Relaxed point defects in CaNb2O4 (Pbcn)

Each is one defect in a periodic cell, named by the atoms that it adds and removes. Nearby atoms may have rearranged, and its site needn't be the most stable one. Unless it was free, the lattice is the bulk crystal's, which may come from another functional.

One O vacancy (Ca16Nb32O63, charge -2), loosely relaxed in r2SCAN:
111
Lattice="0 -11.687 0 0 -5.8435 10.1815 -11.8403 0 0" pbc="T T T"
O -4.237 -6.562 0.341
O -4.246 -0.721 0.341
O -4.324 -9.466 0.354
O -1.677 -9.489 0.351
O -1.587 -6.55 0.358
O -4.318 -3.633 0.352
O -1.675 -3.641 0.353
O -1.597 -0.708 0.358
Nb -8.873 -9.492 0.501
Nb -8.903 -6.578 0.498
Nb -8.877 -3.659 0.505
Nb -8.888 -0.729 0.494
Ca -11.814 -10.627 1.298
Ca -5.951 -7.678 1.293
Ca -11.829 -4.786 1.283
Ca -5.942 -1.848 1.281
Nb -2.963 -12.437 2.042
Nb -2.969 -9.515 2.046
Nb -2.949 -6.594 2.045
Nb -2.982 -3.679 2.043
O -10.283 -12.417 2.139
O -7.586 -12.38 2.186
O -10.176 -9.475 2.203
O -7.486 -9.415 2.172
O -10.264 -6.547 2.198
O -7.616 -6.545 2.202
O -10.189 -3.625 2.203
O -7.498 -3.625 2.175
O -4.246 -10.989 2.893
O -1.606 -11.013 2.897
O -4.318 -8.081 2.899
O -1.675 -8.071 2.894
O -4.251 -5.158 2.893
O -1.603 -5.161 2.907
O -4.335 -2.244 2.902
O -1.706 -2.247 2.877
Nb -8.9 -5.106 3.044
Nb -8.869 -2.183 3.026
Nb -8.933 -10.998 3.056
Nb -8.867 -8.06 3.078
Ca -11.836 -12.871 3.763
Ca -5.958 -9.85 3.812
Ca -11.809 -6.961 3.843
Ca -5.941 -3.995 3.823
Nb -2.978 -13.884 4.592
Nb -2.949 -10.96 4.59
Nb -2.967 -8.038 4.593
Nb -2.957 -5.118 4.594
O -10.182 -13.921 4.732
O -7.485 -13.928 4.7
O -7.594 -10.998 4.74
O -7.449 -8.018 4.692
O -10.263 -5.149 4.729
O -7.6 -5.124 4.739
O -10.152 -8.078 4.796
O -4.237 -12.401 5.439
O -1.595 -12.402 5.425
O -4.317 -9.472 5.447
O -1.667 -9.481 5.427
O -4.241 -6.566 5.444
O -1.594 -6.545 5.45
O -1.68 -3.639 5.433
Nb -8.966 -12.359 5.532
O -4.327 -3.629 5.451
Nb -8.875 -6.568 5.597
Nb -8.871 -3.635 5.576
Nb -8.796 -9.496 5.658
Ca -11.733 -10.586 6.286
Ca -5.975 -13.484 6.351
Ca -5.947 -7.707 6.379
Ca -11.82 -4.757 6.368
Nb -2.969 -15.354 7.136
Nb -2.937 -12.434 7.13
Nb -2.949 -9.514 7.132
Nb -2.95 -6.591 7.139
O -10.287 -12.337 7.248
O -10.166 -15.287 7.28
O -7.504 -15.263 7.266
O -7.592 -12.347 7.297
O -10.16 -9.419 7.324
O -7.439 -9.412 7.334
O -10.245 -6.507 7.279
O -7.577 -6.502 7.298
O -4.321 -13.92 7.986
O -1.669 -13.917 7.981
O -4.223 -10.991 7.977
O -1.571 -11.001 7.97
O -4.308 -8.088 7.992
O -1.67 -8.064 7.985
O -1.595 -5.158 7.994
O -4.243 -5.145 7.986
Nb -8.878 -13.829 8.116
Nb -8.879 -10.903 8.132
Nb -8.886 -5.075 8.132
Nb -8.85 -7.996 8.156
Ca -5.931 -15.666 8.896
Ca -11.822 -12.735 8.881
Ca -5.923 -9.882 8.933
Ca -11.818 -6.931 8.907
Nb -2.953 -16.803 9.685
Nb -2.961 -13.881 9.681
Nb -2.936 -10.962 9.676
Nb -2.964 -8.04 9.683
O -10.26 -16.825 9.81
O -7.593 -16.8 9.83
O -10.173 -13.893 9.827
O -7.513 -13.895 9.818
O -10.272 -10.987 9.824
O -10.168 -8.057 9.841
O -7.495 -8.065 9.838
O -7.597 -10.984 9.859

One O vacancy (Ca16Nb32O63, charge -4, atomic moments summing to 1.7 μB), loosely relaxed in r2SCAN:
111
Lattice="0 -11.687 0 0 -5.8435 10.1815 -11.8403 0 0" pbc="T T T"
O -4.394 -9.432 0.31
O -4.264 -6.517 0.322
O -4.349 -3.616 0.343
O -4.3 -0.677 0.292
O -1.7 -9.451 0.384
O -1.582 -6.515 0.35
O -1.681 -3.615 0.355
O -1.61 -0.679 0.412
Nb -8.894 -9.519 0.506
Nb -8.907 -6.599 0.485
Nb -8.887 -3.674 0.493
Nb -8.895 -0.746 0.51
Ca -5.915 -7.715 1.268
Ca -0.025 -4.793 1.273
Ca -5.899 -1.864 1.258
Ca -0.176 -10.623 1.658
Nb -3.059 -9.467 2.044
Nb -2.973 -6.556 2.037
Nb -3.006 -3.665 2.037
Nb -3.027 -12.419 2.057
O -10.222 -12.431 2.212
O -7.571 -12.41 2.193
O -10.136 -9.5 2.228
O -7.485 -9.453 2.18
O -10.261 -6.561 2.194
O -7.604 -6.561 2.176
O -7.504 -3.653 2.166
O -10.179 -3.645 2.206
O -1.733 -2.246 2.848
O -4.242 -10.976 2.939
O -4.392 -7.997 2.947
O -1.701 -8.038 2.866
O -4.271 -5.139 2.899
O -1.596 -5.14 2.906
O -4.402 -2.276 2.943
Nb -8.888 -5.131 3.039
Nb -8.841 -2.212 3.043
Nb -8.883 -10.996 3.084
Nb -8.851 -8.058 3.056
Ca -0.006 -13.023 3.822
O -0.54 -10.912 3.807
Ca -5.867 -9.832 3.849
Ca 0.001 -7.02 3.838
Ca -5.918 -3.983 3.831
Nb -2.7 -10.926 4.469
Nb -2.975 -13.858 4.58
Nb -2.975 -7.998 4.59
Nb -2.956 -5.089 4.595
O -7.446 -13.969 4.718
O -7.519 -11.013 4.742
O -7.449 -8.027 4.704
O -10.247 -5.171 4.728
O -7.578 -5.168 4.736
O -10.1 -13.958 4.757
O -10.132 -8.099 4.763
O -4.174 -12.324 5.391
O -1.574 -6.502 5.446
O -1.662 -3.62 5.426
O -1.561 -12.495 5.521
Nb -8.839 -12.442 5.54
O -4.305 -9.423 5.459
O -1.647 -9.335 5.493
O -4.251 -6.515 5.46
O -4.337 -3.6 5.467
Nb -8.765 -9.502 5.602
Nb -8.874 -6.593 5.596
Nb -8.838 -3.691 5.59
Ca -11.732 -10.619 5.964
Ca -5.869 -13.442 6.315
Ca -5.901 -7.698 6.37
Ca -0.003 -4.786 6.355
Nb -2.96 -15.327 7.141
Nb -2.922 -12.402 7.122
Nb -2.931 -9.479 7.132
Nb -2.941 -6.559 7.149
O -10.225 -12.396 7.211
O -10.137 -9.483 7.243
O -10.157 -15.327 7.275
O -7.506 -15.318 7.281
O -7.558 -12.386 7.318
O -7.463 -9.455 7.333
O -10.258 -6.539 7.285
O -7.589 -6.548 7.309
O -4.333 -13.892 7.976
O -1.662 -13.899 7.988
O -4.22 -10.962 7.96
O -1.554 -10.975 7.969
O -4.321 -8.061 7.993
O -1.659 -8.012 8.011
O -4.238 -5.12 7.981
O -1.576 -5.127 8.009
Nb -8.865 -13.876 8.12
Nb -8.888 -10.953 8.098
Nb -8.876 -8.033 8.14
Nb -8.899 -5.116 8.149
Ca 0.001 -12.682 8.824
Ca -5.924 -15.692 8.883
Ca -5.91 -9.89 8.919
Ca -0.011 -6.827 8.996
Nb -2.963 -16.769 9.717
Nb -2.975 -13.849 9.68
Nb -2.938 -10.933 9.664
Nb -2.978 -8.007 9.685
O -7.606 -16.825 9.839
O -10.182 -13.897 9.812
O -7.529 -13.928 9.823
O -10.268 -11.003 9.81
O -7.615 -10.995 9.83
O -10.183 -8.07 9.839
O -7.519 -8.086 9.83
O -10.261 -16.846 9.86

One O vacancy (Ca16Nb32O63, charge -1, atomic moments summing to 0.9 μB), loosely relaxed in r2SCAN:
111
Lattice="0 -11.687 0 0 -5.8435 10.1815 -11.8403 0 0" pbc="T T T"
O -4.237 -6.562 0.343
O -4.243 -0.718 0.343
O -4.323 -9.468 0.356
O -1.677 -9.486 0.35
O -1.588 -6.55 0.359
O -4.323 -3.632 0.353
O -1.679 -3.641 0.353
O -1.595 -0.708 0.36
Nb -8.871 -9.493 0.499
Nb -8.903 -6.574 0.494
Nb -8.88 -3.651 0.498
Nb -8.889 -0.725 0.494
Ca -11.822 -10.617 1.29
Ca -5.942 -7.679 1.289
Ca -11.835 -4.781 1.282
Ca -5.936 -1.84 1.275
Nb -2.959 -12.437 2.044
Nb -2.968 -9.516 2.047
Nb -2.949 -6.596 2.047
Nb -2.982 -3.68 2.044
O -10.268 -12.391 2.162
O -7.593 -12.381 2.193
O -10.166 -9.472 2.208
O -7.497 -9.424 2.178
O -10.26 -6.535 2.191
O -7.613 -6.535 2.193
O -10.181 -3.615 2.199
O -7.514 -3.613 2.178
O -4.241 -10.992 2.894
O -1.599 -11.013 2.9
O -4.318 -8.083 2.902
O -1.674 -8.073 2.894
O -4.249 -5.159 2.894
O -1.602 -5.162 2.907
O -4.336 -2.243 2.901
O -1.703 -2.248 2.88
Nb -8.899 -5.098 3.041
Nb -8.874 -2.174 3.037
Nb -8.912 -10.973 3.057
Nb -8.87 -8.037 3.059
Ca -0.004 -12.87 3.77
Ca -5.939 -9.846 3.812
Ca -11.821 -6.95 3.834
Ca -5.931 -3.993 3.816
Nb -2.977 -13.884 4.593
Nb -2.946 -10.962 4.592
Nb -2.964 -8.04 4.595
Nb -2.956 -5.119 4.596
O -10.17 -13.908 4.742
O -7.502 -13.911 4.714
O -7.588 -10.984 4.744
O -7.468 -8.027 4.699
O -10.256 -5.143 4.729
O -7.599 -5.122 4.735
O -10.148 -8.066 4.773
O -4.235 -12.401 5.44
O -1.589 -12.401 5.431
O -4.316 -9.472 5.449
O -1.665 -9.484 5.431
O -4.238 -6.566 5.444
O -1.681 -3.638 5.433
Nb -8.923 -12.384 5.549
O -1.592 -6.546 5.451
O -4.328 -3.628 5.451
Nb -8.816 -9.481 5.629
Nb -8.876 -6.564 5.59
Nb -8.869 -3.642 5.581
Ca -11.774 -10.6 6.325
Ca -5.953 -13.495 6.361
Ca -5.936 -7.699 6.376
Ca -11.825 -4.756 6.367
Nb -2.969 -15.357 7.137
Nb -2.937 -12.436 7.132
Nb -2.953 -9.516 7.134
Nb -2.948 -6.594 7.14
O -10.27 -12.356 7.25
O -10.161 -15.294 7.283
O -7.508 -15.274 7.271
O -7.603 -12.355 7.29
O -10.159 -9.428 7.302
O -7.471 -9.433 7.319
O -10.242 -6.513 7.277
O -7.583 -6.513 7.294
O -4.322 -13.922 7.989
O -1.672 -13.92 7.981
O -4.225 -10.995 7.979
O -1.571 -11.004 7.978
O -4.313 -8.089 7.994
O -1.672 -8.069 7.986
O -1.593 -5.16 7.994
O -4.24 -5.15 7.986
Nb -8.875 -13.843 8.123
Nb -8.896 -10.922 8.123
Nb -8.857 -8 8.146
Nb -8.886 -5.083 8.133
Ca -5.923 -15.679 8.899
Ca -11.831 -12.754 8.889
Ca -5.919 -9.879 8.922
Ca -11.828 -6.925 8.904
Nb -2.95 -16.804 9.686
Nb -2.963 -13.883 9.683
Nb -2.939 -10.964 9.679
Nb -2.965 -8.04 9.685
O -10.253 -16.824 9.814
O -7.596 -16.806 9.832
O -10.168 -13.896 9.829
O -7.516 -13.897 9.818
O -10.265 -10.984 9.819
O -7.612 -10.977 9.84
O -10.165 -8.05 9.836
O -7.506 -8.064 9.833

One O vacancy (Ca16Nb32O63, charge -3, atomic moments summing to 0.9 μB), loosely relaxed in r2SCAN:
111
Lattice="0 -11.687 0 0 -5.8435 10.1815 -11.8403 0 0" pbc="T T T"
O -4.373 -9.431 0.337
O -4.255 -6.523 0.331
O -4.287 -0.683 0.324
O -1.692 -9.472 0.372
O -1.581 -6.519 0.353
O -4.34 -3.612 0.352
O -1.677 -3.611 0.358
O -1.608 -0.66 0.395
Nb -8.893 -9.517 0.508
Nb -8.909 -6.597 0.486
Nb -8.888 -3.673 0.494
Nb -8.897 -0.746 0.512
Ca -5.925 -7.701 1.278
Ca -0.014 -4.792 1.271
Ca -5.917 -1.865 1.267
Ca -0.119 -10.646 1.596
Nb -3.003 -12.367 2.029
Nb -3.034 -9.498 2.021
Nb -2.965 -6.562 2.036
Nb -2.996 -3.648 2.038
O -10.229 -12.428 2.216
O -7.576 -12.406 2.198
O -10.14 -9.496 2.237
O -7.484 -9.449 2.179
O -10.261 -6.557 2.193
O -7.606 -6.555 2.178
O -10.179 -3.642 2.21
O -7.502 -3.649 2.167
O -1.738 -2.199 2.848
O -4.243 -10.968 2.933
O -1.702 -8.056 2.864
O -4.363 -8.029 2.935
O -4.259 -5.132 2.894
O -1.598 -5.135 2.903
O -4.373 -2.239 2.935
Nb -8.888 -5.127 3.04
Nb -8.842 -2.211 3.046
Nb -8.887 -10.993 3.089
Nb -8.851 -8.053 3.057
O -0.683 -10.946 3.733
Ca -11.827 -13.027 3.835
Ca -5.884 -9.831 3.838
Ca -11.831 -7.012 3.826
Ca -5.92 -3.984 3.829
Nb -2.762 -10.927 4.54
Nb -2.97 -13.851 4.588
Nb -2.965 -8.004 4.592
Nb -2.954 -5.089 4.589
O -7.447 -13.967 4.72
O -7.522 -11.012 4.743
O -7.446 -8.027 4.705
O -10.244 -5.17 4.729
O -7.574 -5.167 4.736
O -10.096 -13.967 4.765
O -10.136 -8.097 4.762
O -4.181 -12.337 5.407
O -4.276 -9.447 5.446
O -1.581 -6.508 5.44
O -1.664 -3.617 5.424
O -1.581 -12.483 5.528
Nb -8.841 -12.444 5.542
O -1.657 -9.352 5.503
O -4.245 -6.528 5.451
O -4.33 -3.598 5.459
Nb -8.767 -9.497 5.599
Nb -8.872 -6.59 5.596
Nb -8.832 -3.694 5.594
Ca -11.72 -10.614 5.932
Ca -5.888 -13.455 6.331
Ca -5.912 -7.698 6.377
Ca -11.834 -4.779 6.352
Nb -2.963 -15.33 7.136
Nb -2.928 -12.409 7.138
Nb -2.932 -9.478 7.145
Nb -2.945 -6.56 7.143
O -10.227 -12.397 7.211
O -10.141 -9.483 7.236
O -10.153 -15.328 7.278
O -7.502 -15.318 7.288
O -7.563 -12.385 7.321
O -7.462 -9.456 7.333
O -10.255 -6.539 7.283
O -7.589 -6.548 7.311
O -4.33 -13.896 7.984
O -1.666 -13.9 7.99
O -4.218 -10.961 7.97
O -1.561 -10.977 7.972
O -4.318 -8.061 7.996
O -1.666 -8.012 8.011
O -4.247 -5.12 7.974
O -1.582 -5.13 7.995
Nb -8.865 -13.876 8.125
Nb -8.891 -10.952 8.097
Nb -8.877 -8.034 8.14
Nb -8.896 -5.116 8.151
Ca -11.831 -12.68 8.822
Ca -5.931 -15.688 8.899
Ca -5.917 -9.892 8.93
Ca 0.001 -6.841 8.976
Nb -2.962 -16.771 9.689
Nb -2.967 -13.852 9.683
Nb -2.935 -10.933 9.673
Nb -2.974 -8.007 9.689
O -7.607 -16.827 9.845
O -10.182 -13.898 9.815
O -7.527 -13.926 9.827
O -10.268 -11.002 9.809
O -7.62 -10.995 9.831
O -10.182 -8.071 9.84
O -7.52 -8.085 9.832
O -10.264 -16.846 9.861

One O vacancy (Ca16Nb32O63, charge -5, atomic moments summing to 0.9 μB), loosely relaxed in r2SCAN:
111
Lattice="0 -11.687 0 0 -5.8435 10.1815 -11.8403 0 0" pbc="T T T"
O -4.395 -9.434 0.307
O -4.266 -6.52 0.323
O -1.583 -6.518 0.349
O -4.344 -3.617 0.347
O -4.304 -0.68 0.29
O -1.699 -9.454 0.382
O -1.679 -3.619 0.356
O -1.609 -0.681 0.408
Nb -8.897 -9.515 0.521
Nb -8.911 -6.597 0.48
Nb -8.888 -3.673 0.494
Nb -8.9 -0.742 0.523
Ca -5.929 -7.719 1.274
Ca -0.018 -4.805 1.273
Ca -5.914 -1.854 1.271
Ca -0.164 -10.631 1.642
Nb -3.059 -9.466 2.041
Nb -2.974 -6.559 2.037
Nb -3.004 -3.665 2.039
Nb -3.028 -12.422 2.056
O -10.254 -12.456 2.197
O -7.576 -12.403 2.206
O -10.15 -9.494 2.243
O -7.462 -9.424 2.169
O -10.265 -6.564 2.195
O -7.602 -6.554 2.171
O -10.191 -3.656 2.204
O -7.488 -3.659 2.159
O -4.241 -10.976 2.938
O -4.389 -7.998 2.946
O -1.699 -8.036 2.867
O -4.271 -5.139 2.899
O -1.598 -5.142 2.906
O -4.401 -2.277 2.944
O -1.73 -2.245 2.851
Nb -8.887 -5.133 3.035
Nb -8.844 -2.231 3.039
Nb -8.936 -11.024 3.122
Nb -8.839 -8.06 3.07
Ca -11.833 -13.01 3.823
O -0.562 -10.894 3.787
Ca -5.888 -9.843 3.837
Ca -11.822 -7.033 3.841
Ca -5.923 -3.98 3.832
Nb -2.699 -10.926 4.47
Nb -2.975 -13.86 4.58
Nb -2.974 -8 4.59
Nb -2.957 -5.092 4.596
O -10.124 -14.001 4.747
O -7.441 -13.983 4.717
O -7.522 -11.037 4.735
O -7.421 -8.001 4.696
O -10.251 -5.18 4.727
O -7.571 -5.166 4.736
O -10.122 -8.097 4.777
O -4.177 -12.33 5.393
O -1.572 -6.504 5.445
O -1.664 -3.624 5.428
Nb -8.872 -12.459 5.51
O -1.563 -12.493 5.516
O -4.298 -9.431 5.451
O -1.643 -9.338 5.497
O -4.253 -6.522 5.463
O -4.334 -3.604 5.466
Nb -8.731 -9.501 5.602
Nb -8.863 -6.588 5.598
Nb -8.839 -3.698 5.589
Ca -11.67 -10.595 5.913
Ca -5.895 -13.427 6.315
Ca -5.913 -7.718 6.378
Ca -11.834 -4.784 6.35
Nb -2.961 -15.328 7.14
Nb -2.923 -12.402 7.121
Nb -2.928 -9.483 7.132
Nb -2.942 -6.561 7.148
O -10.243 -12.395 7.206
O -10.129 -9.46 7.238
O -10.16 -15.326 7.278
O -7.503 -15.309 7.285
O -7.553 -12.372 7.328
O -10.255 -6.532 7.289
O -7.577 -6.534 7.318
O -7.431 -9.437 7.356
O -4.335 -13.893 7.972
O -1.663 -13.899 7.988
O -4.221 -10.961 7.96
O -1.56 -10.977 7.972
O -4.315 -8.063 7.994
O -1.657 -8.012 8.012
O -4.241 -5.12 7.981
O -1.576 -5.128 8.007
Nb -8.869 -13.866 8.117
Nb -8.878 -10.932 8.074
Nb -8.866 -8.023 8.148
Nb -8.897 -5.108 8.157
Ca -11.833 -12.667 8.811
Ca -5.932 -15.69 8.884
Ca -5.914 -9.896 8.937
Ca 0 -6.83 8.993
Nb -2.965 -16.772 9.716
Nb -2.976 -13.851 9.679
Nb -2.938 -10.935 9.665
Nb -2.976 -8.009 9.687
O -10.189 -13.893 9.813
O -7.531 -13.923 9.822
O -10.276 -10.999 9.803
O -7.618 -10.994 9.829
O -10.186 -8.068 9.84
O -7.514 -8.078 9.841
O -10.269 -16.841 9.866
O -7.605 -16.818 9.851

One interstitial Ca atom (Ca17Nb32O64, charge +2), loosely relaxed in r2SCAN:
113
Lattice="0 -11.687 0 0 -5.8435 10.1815 -11.8403 0 0" pbc="T T T"
O -4.201 -6.525 0.346
O -1.575 -6.533 0.336
O -1.661 -3.613 0.341
O -4.315 -9.451 0.371
O -1.677 -9.467 0.355
O -4.285 -3.599 0.414
O -4.234 -0.693 0.351
O -1.589 -0.687 0.371
Nb -8.908 -9.508 0.478
Nb -8.888 -6.588 0.479
Nb -8.868 -3.673 0.486
Nb -8.925 -0.752 0.496
Ca -5.918 -7.57 1.173
Ca -11.825 -4.778 1.243
Ca -0.015 -10.623 1.292
Ca -5.917 -1.728 1.359
Nb -2.913 -6.583 2.039
Nb -2.95 -12.419 2.057
O -7.555 -9.454 2.123
Nb -2.97 -9.506 2.05
Nb -2.93 -3.655 2.057
O -10.262 -12.386 2.201
O -7.638 -12.38 2.191
O -10.175 -9.468 2.195
O -10.248 -6.541 2.165
O -7.606 -6.549 2.186
O -10.16 -3.635 2.182
O -7.523 -3.618 2.165
O -4.271 -10.987 2.885
O -1.621 -10.994 2.934
O -1.682 -8.08 2.908
O -4.326 -8.041 2.871
O -4.192 -5.153 2.876
O -1.559 -5.156 2.904
O -4.312 -2.244 2.909
O -1.683 -2.2 2.92
Nb -8.897 -10.946 3.032
Nb -8.882 -8.025 3.026
Nb -8.899 -5.115 3.03
Nb -8.88 -2.195 3.034
Ca -5.909 -9.635 3.585
Ca -5.914 -4.092 3.711
Ca -11.837 -6.935 3.81
Ca -0.007 -12.777 3.857
Nb -2.988 -13.878 4.604
Nb -3.002 -10.962 4.599
Nb -2.985 -8.031 4.591
Nb -2.917 -5.115 4.589
O -7.502 -13.95 4.701
O -10.145 -13.909 4.741
O -10.214 -10.998 4.744
O -7.508 -10.953 4.7
O -10.155 -8.077 4.738
O -7.505 -8.058 4.714
O -10.248 -5.161 4.721
O -7.6 -5.154 4.733
O -1.729 -9.489 5.442
O -4.219 -6.531 5.423
O -4.318 -3.679 5.422
O -1.678 -3.616 5.445
O -4.354 -12.442 5.479
O -1.647 -12.376 5.466
O -4.433 -9.465 5.451
O -1.589 -6.558 5.452
Nb -8.849 -12.445 5.56
Nb -8.846 -9.5 5.568
Nb -8.896 -6.59 5.576
Nb -8.874 -3.681 5.572
Ca -5.919 -14.026 6.361
Ca -5.919 -11.026 6.36
Ca 0.001 -10.555 6.357
Ca -5.918 -7.548 6.357
Ca 0.001 -4.764 6.358
Nb -2.962 -15.357 7.146
Nb -2.993 -9.489 7.149
Nb -2.942 -6.58 7.142
O -7.484 -12.449 7.24
Nb -2.989 -12.435 7.158
O -7.519 -15.374 7.297
O -10.157 -15.313 7.273
O -10.19 -12.386 7.252
O -10.107 -9.5 7.278
O -7.408 -9.473 7.267
O -10.248 -6.567 7.266
O -7.62 -6.541 7.296
O -4.334 -13.941 8.019
O -1.692 -13.899 7.978
O -1.626 -10.988 7.975
O -4.328 -10.945 8.018
O -1.684 -8.068 7.981
O -4.333 -8.05 8.006
O -1.59 -5.153 7.998
O -4.237 -5.143 7.986
Nb -8.849 -13.888 8.116
Nb -8.836 -10.974 8.122
Nb -8.854 -8.04 8.13
Nb -8.92 -5.126 8.13
Ca -11.829 -12.775 8.865
Ca 0.001 -6.935 8.911
Ca -5.926 -15.782 9.012
Ca -5.93 -9.639 9.135
Nb -2.938 -16.79 9.69
Nb -2.958 -13.87 9.686
Nb -2.941 -10.935 9.689
Nb -2.956 -8.013 9.694
O -10.279 -16.851 9.816
O -7.646 -16.851 9.844
O -10.156 -13.897 9.797
O -7.524 -13.941 9.811
O -10.218 -11.003 9.786
O -7.566 -10.997 9.834
O -10.159 -8.091 9.812
O -7.511 -8.051 9.849

One interstitial Nb atom (Ca16Nb33O64, charge +1, atomic moments summing to 1.7 μB), loosely relaxed in r2SCAN:
113
Lattice="0 -11.687 0 0 -5.8435 10.1815 -11.8403 0 0" pbc="T T T"
O -1.668 -9.465 0.349
O -4.222 -6.535 0.344
O -1.587 -6.53 0.348
O -1.672 -3.624 0.347
O -4.233 -0.698 0.349
O -4.318 -9.455 0.366
O -4.304 -3.602 0.392
O -1.582 -0.691 0.368
Nb -8.884 -9.511 0.481
Nb -8.894 -6.59 0.483
Nb -8.879 -3.671 0.489
Nb -8.906 -0.747 0.493
Ca -5.92 -7.623 1.215
Ca -0.002 -10.618 1.276
Ca -11.838 -4.773 1.258
Ca -5.915 -1.78 1.318
Nb -2.958 -9.503 2.046
Nb -2.933 -6.581 2.043
Nb -2.944 -12.424 2.052
O -7.536 -9.455 2.145
Nb -2.954 -3.655 2.054
O -10.25 -12.382 2.189
O -7.616 -12.388 2.193
O -10.163 -9.477 2.189
O -10.255 -6.543 2.169
O -7.605 -6.55 2.187
O -10.168 -3.63 2.188
O -7.521 -3.62 2.17
O -4.238 -10.982 2.895
O -1.589 -11 2.917
O -4.32 -8.056 2.891
O -1.673 -8.064 2.895
O -1.582 -5.151 2.906
O -4.221 -5.15 2.884
O -4.323 -2.235 2.913
O -1.683 -2.218 2.91
Nb -8.887 -10.951 3.031
Nb -8.884 -8.028 3.027
Nb -8.9 -5.113 3.03
Nb -8.878 -2.195 3.034
Ca -5.902 -9.696 3.669
Ca -0.003 -12.782 3.826
Ca 0 -6.919 3.813
Ca -5.924 -4.059 3.767
Nb -2.984 -13.872 4.6
Nb -2.939 -10.955 4.591
Nb -2.958 -8.028 4.591
Nb -2.941 -5.111 4.594
O -10.159 -13.915 4.738
O -7.518 -13.94 4.704
O -10.239 -11.004 4.723
O -10.172 -8.068 4.73
O -7.532 -8.068 4.717
O -10.251 -5.157 4.724
O -7.608 -5.153 4.731
O -7.541 -10.961 4.755
O -4.314 -9.507 5.447
O -1.669 -9.473 5.435
O -4.228 -6.558 5.434
O -1.589 -6.542 5.45
O -4.325 -3.65 5.434
O -1.685 -3.619 5.438
O -4.292 -12.378 5.476
O -1.604 -12.387 5.46
Nb -8.883 -12.444 5.565
Nb -8.893 -9.5 5.571
Nb -8.897 -6.592 5.576
Nb -8.873 -3.676 5.574
Ca -5.918 -13.821 6.358
Nb -5.919 -10.943 6.363
Ca 0 -10.611 6.357
Ca -5.919 -7.7 6.36
Ca 0 -4.75 6.358
Nb -2.964 -15.352 7.142
Nb -2.944 -9.49 7.146
Nb -2.941 -6.581 7.14
O -7.544 -12.382 7.243
Nb -2.953 -12.433 7.153
O -10.151 -15.315 7.279
O -7.514 -15.344 7.283
O -10.232 -12.397 7.258
O -10.168 -9.483 7.284
O -7.53 -9.511 7.274
O -10.248 -6.55 7.267
O -7.613 -6.566 7.285
O -4.318 -13.931 8.014
O -1.68 -13.906 7.982
O -4.294 -10.953 7.963
O -1.598 -10.995 7.997
O -4.303 -8.059 8.002
O -1.666 -8.059 7.988
O -4.229 -5.143 7.988
O -1.587 -5.149 7.995
Nb -8.854 -13.882 8.121
Nb -8.899 -10.966 8.13
Nb -8.882 -8.038 8.13
Nb -8.897 -5.122 8.127
Ca -11.832 -12.781 8.896
Ca -11.835 -6.919 8.908
Ca -5.916 -15.747 8.954
Ca -5.935 -9.694 9.047
Nb -2.937 -16.79 9.69
Nb -2.96 -13.871 9.687
Nb -2.95 -10.939 9.689
Nb -2.954 -8.017 9.692
O -10.258 -16.844 9.814
O -7.616 -16.845 9.834
O -10.154 -13.914 9.809
O -7.516 -13.93 9.809
O -10.25 -11.007 9.803
O -7.597 -10.989 9.823
O -10.167 -8.073 9.825
O -7.517 -8.063 9.83
